Relaxed surfaces of Rb11FrC12N12O11Se (P1)

Miller indices refer to the conventional cell with roughly a = 9.9 Å, b = 10.8 Å, c = 9.8 Å, alpha = 94.9°, beta = 100.0°, gamma = 63.1°. A slab's termination, or an adsorbate's site, needn't be the most stable one. Unless it was free, the lattice is the bulk crystal's, which may come from another functional.

A (010) slab (24 C, 2 Fr, 24 N, 22 O, 22 Rb and 2 Se atoms), relaxed in r2SCAN with the first 40 atoms held:
96
Lattice="9.8557 0 0 -1.7288 9.7423 0 0 0 34.529" pbc="T T F"
O 8.994 1.754 13.31
O 4.924 2.9 13.251
O 3.079 6.732 13.306
O -0.906 7.744 13.266
N 2.655 0.182 14.601
N 1.071 4.233 14.804
N 6.952 5.371 14.766
N 5.152 9.098 14.78
C 3.207 0.853 15.391
Rb 7.171 2.42 15.58
Rb 4.036 5.039 15.578
C 7.553 5.949 15.612
C 4.516 8.535 15.611
C 0.611 3.564 15.671
Rb 1.073 7.139 15.728
Rb 8.009 9.572 15.734
O 0.118 2.874 16.547
O 8.166 6.548 16.478
O 3.869 7.937 16.454
Se 4.065 1.883 16.555
N 7.776 0.56 17.974
N 6.051 4.016 18.002
N 2.025 5.335 18.02
N 0.093 8.988 18.039
Fr 6.023 7.162 18.826
C 8.285 1.156 18.867
C 5.502 3.453 18.895
Rb 8.957 4.708 18.914
C 2.481 5.951 18.927
C -0.327 8.332 18.935
Rb 1.821 2.269 19.039
Rb 3.083 9.516 19.067
O 8.815 1.771 19.778
O 4.93 2.871 19.799
O -0.769 7.654 19.849
O 2.959 6.59 19.851
N 0.992 4.139 21.214
N 2.819 0.425 21.258
N 6.98 5.223 21.251
N 5.113 9.101 21.266
N 6.717 5.465 8.548
N 2.804 0.333 8.562
N 1.186 4.388 8.579
N 5.379 8.999 8.579
Fr 6.926 2.366 8.905
C 3.341 1.087 9.297
C 0.646 3.632 9.31
C 7.397 6.088 9.285
Rb 1.124 7.231 9.298
C 4.702 8.367 9.312
Rb 3.986 4.819 9.367
Rb 8.128 9.639 9.351
O 3.904 1.862 10.07
O 0.081 2.854 10.079
O 8.099 6.734 10.065
O 4.003 7.714 10.089
N 7.835 0.468 11.637
N 6.036 4.277 11.619
N 0.236 9.071 11.616
N 1.999 5.347 11.661
Rb 3.179 9.675 12.235
Rb 1.986 2.364 12.327
Rb 8.95 4.791 12.265
Rb 6.068 7.24 12.293
C 5.487 3.596 12.423
C -0.326 8.417 12.431
C 8.405 1.1 12.462
C 2.529 6.03 12.473
C 3.382 1.116 22.04
Rb 6.885 2.303 22.002
C 0.464 3.475 22.042
Rb 3.998 4.723 21.954
C 7.523 5.921 22.04
Rb 8.044 9.59 21.994
Rb 1.088 7.157 22.052
C 4.571 8.4 22.054
O 3.959 1.824 22.851
O -0.079 2.788 22.895
O 8.079 6.639 22.859
O 4.011 7.677 22.865
N 1.984 5.244 24.424
N 7.753 0.35 24.519
N 6.018 4.207 24.498
N 0.218 9.087 24.51
Rb 1.939 2.245 25.034
Rb 8.875 4.699 25.021
Rb 6.039 7.147 24.978
Rb 3.119 9.624 24.957
C 5.364 3.437 25.13
C -0.413 8.296 25.14
C 8.385 1.129 25.161
C 2.423 5.795 25.37
O 9.034 1.927 25.801
O 4.697 2.644 25.757
O -1.063 7.485 25.762
Se 3.054 6.591 26.833

A (212) slab (48 C, 4 Fr, 48 N, 44 O, 44 Rb and 4 Se atoms), relaxed in r2SCAN with the first 85 atoms held:
192
Lattice="15.1365 0 0 -0.0327 19.2498 0 0 0 28.4419" pbc="T T F"
O 5.613 18.609 11.832
N 1.948 1 11.883
N 9.394 0.993 11.877
O 12.956 5.798 11.912
N 1.831 7.485 11.917
O 5.776 12.027 11.914
O 13.216 12.077 11.921
N 9.407 13.856 11.921
O 13.192 18.625 11.878
O 5.751 5.705 11.967
N 1.745 13.902 11.968
C 9.416 6.865 12.397
Rb 7.444 3.219 12.624
Rb 11.339 3.192 12.64
Rb 3.716 16.149 12.65
C 1.947 0.175 12.738
C 5.624 0.213 12.701
C 9.37 0.174 12.737
Rb 3.792 3.345 12.738
Fr 15.104 3.433 12.728
Rb 7.507 9.742 12.743
Rb 3.734 9.783 12.749
C 5.678 12.948 12.709
C 9.359 12.956 12.694
C 13.279 12.989 12.727
Rb 7.517 16.155 12.667
C 13.192 0.196 12.775
C 1.919 6.647 12.753
C 5.684 6.589 12.804
C 13.066 6.649 12.778
Rb 11.317 9.813 12.75
Rb 15.081 9.786 12.765
C 1.751 13.017 12.759
Rb 0.085 16.307 12.979
Rb 11.136 16.308 12.965
N 5.605 1.052 13.542
O 9.314 12.04 13.5
N 5.577 13.852 13.473
N 13.337 13.889 13.502
N 13.16 1.002 13.649
O 2.003 5.789 13.615
N 5.605 7.464 13.604
N 13.191 7.488 13.61
O 1.761 12.114 13.58
O 1.909 18.583 13.62
O 9.314 18.587 13.623
Se 9.41 5.714 13.749
N 5.612 17.302 14.693
O 1.833 9.015 15.004
O 9.412 9.031 15.049
N 5.581 10.648 15.048
O 1.996 2.432 15.086
O 9.436 2.482 15.093
N 5.626 4.262 15.093
N 13.101 4.308 15.139
N 13.271 10.655 15.055
O 1.938 15.36 15.139
O 9.143 15.453 15.084
N 13.155 17.141 15.088
C 5.603 16.52 15.569
Rb 3.737 6.561 15.838
Rb 15.073 6.554 15.822
Rb 7.525 12.847 15.811
Rb 3.631 12.874 15.796
Rb 3.726 0.147 15.915
Rb 7.537 0.218 15.922
Rb 11.3 0.192 15.937
Rb 15.09 0.189 15.921
C 1.897 3.354 15.88
C 5.579 3.362 15.866
C 9.499 3.395 15.899
C 13.107 3.423 15.931
C 5.557 9.829 15.908
C 13.27 9.83 15.909
C 1.811 9.868 15.873
C 9.379 9.852 15.946
Rb -0.021 13 15.91
Fr 11.291 13.089 15.9
C 9.253 16.304 15.95
C 13.242 16.303 15.925
C 1.871 16.244 15.975
Rb 7.356 6.713 16.136
Rb 11.441 6.712 16.15
N 1.797 4.257 16.645
O 5.534 2.445 16.671
N 13.247 17.671 8.329
O 9.385 8.729 8.775
O 9.404 2.204 8.885
O 1.941 2.298 8.934
N 5.799 10.712 8.919
O 1.57 15.202 8.949
N 5.615 17.245 8.9
N 5.608 4.416 8.981
N 13.286 4.407 9.035
O 1.872 8.636 8.958
N 13.189 10.753 8.977
O 9.369 15.084 8.988
C 13.213 16.762 9.067
Fr 3.755 13.008 9.412
C 9.415 3.231 9.527
Rb 11.312 6.499 9.525
C 9.379 9.683 9.516
Rb 11.18 12.78 9.548
Rb 3.745 0.081 9.644
Rb 7.543 0.082 9.642
C 1.966 3.302 9.608
C 5.614 3.406 9.596
C 13.197 3.375 9.606
Rb 7.537 6.489 9.552
C 5.748 9.757 9.614
C 13.189 9.766 9.631
C 5.701 16.293 9.597
Rb 11.24 0.087 9.676
Rb 0.042 0.198 9.711
C 1.868 9.612 9.673
Rb 0.021 12.771 9.665
Rb 7.568 12.906 9.709
C 9.371 16.077 9.676
C 1.685 16.164 9.67
Rb -0.009 6.531 9.75
Rb 3.784 6.551 9.756
O 13.112 2.314 10.219
N 9.427 4.236 10.169
O 5.621 2.366 10.25
N 1.984 4.284 10.286
O 5.696 8.771 10.346
O 13.19 8.751 10.321
N 9.375 10.62 10.257
O 5.782 15.312 10.332
Se 13.156 15.447 10.281
N 1.866 10.571 10.383
N 1.81 17.112 10.386
N 9.363 17.056 10.36
N 9.434 7.673 11.547
O 13.124 2.509 16.738
N 9.542 4.296 16.673
N 1.791 10.702 16.719
O 5.532 8.986 16.786
O 13.271 8.982 16.782
N 9.341 10.667 16.81
O 13.332 15.437 16.775
N 1.79 17.124 16.768
N 9.377 17.148 16.776
Se 5.595 15.376 16.93
N 1.831 7.484 18.103
N 1.783 1.087 18.255
N 9.472 1.071 18.306
O 5.382 5.756 18.317
O 13.179 18.47 18.32
O 13.266 5.638 18.412
N 9.391 7.565 18.375
O 13.276 12.01 18.441
N 1.772 13.915 18.355
O 5.558 18.521 18.446
O 5.59 12.052 18.526
N 9.341 13.967 18.486
Rb 3.664 3.335 18.855
Rb 15.064 3.34 18.892
Rb 11.346 3.354 18.941
Rb 11.293 16.207 18.912
C 1.739 0.149 18.992
C 9.534 0.126 19.031
C 13.212 0.24 19.006
C 13.201 6.687 19.049
C 5.48 6.756 19.024
Rb 3.689 9.83 18.981
Rb 7.513 9.817 19.045
Rb 11.268 9.845 19.002
Rb 15.091 9.77 19
C 1.791 12.93 19.029
Rb 15.062 16.2 18.972
C 5.513 0.281 19.136
C 9.582 6.616 19.073
C 1.827 6.818 19.077
C 9.354 12.966 19.136
C 5.579 13.11 19.145
C 13.218 13.067 19.064
Fr 7.526 3.482 19.215
Rb 3.515 16.272 19.296
Rb 7.637 16.296 19.333
N 13.128 7.711 19.636
N 13.154 14.094 19.646
N 13.212 1.231 19.651
N 5.59 7.73 19.686
O 1.811 11.925 19.705
N 5.568 14.144 19.723
O 1.66 18.443 19.73
N 5.437 1.261 19.798
O 9.773 5.646 19.769
O 9.37 11.945 19.787
O 9.563 18.413 19.762
Se 1.82 5.874 20.584
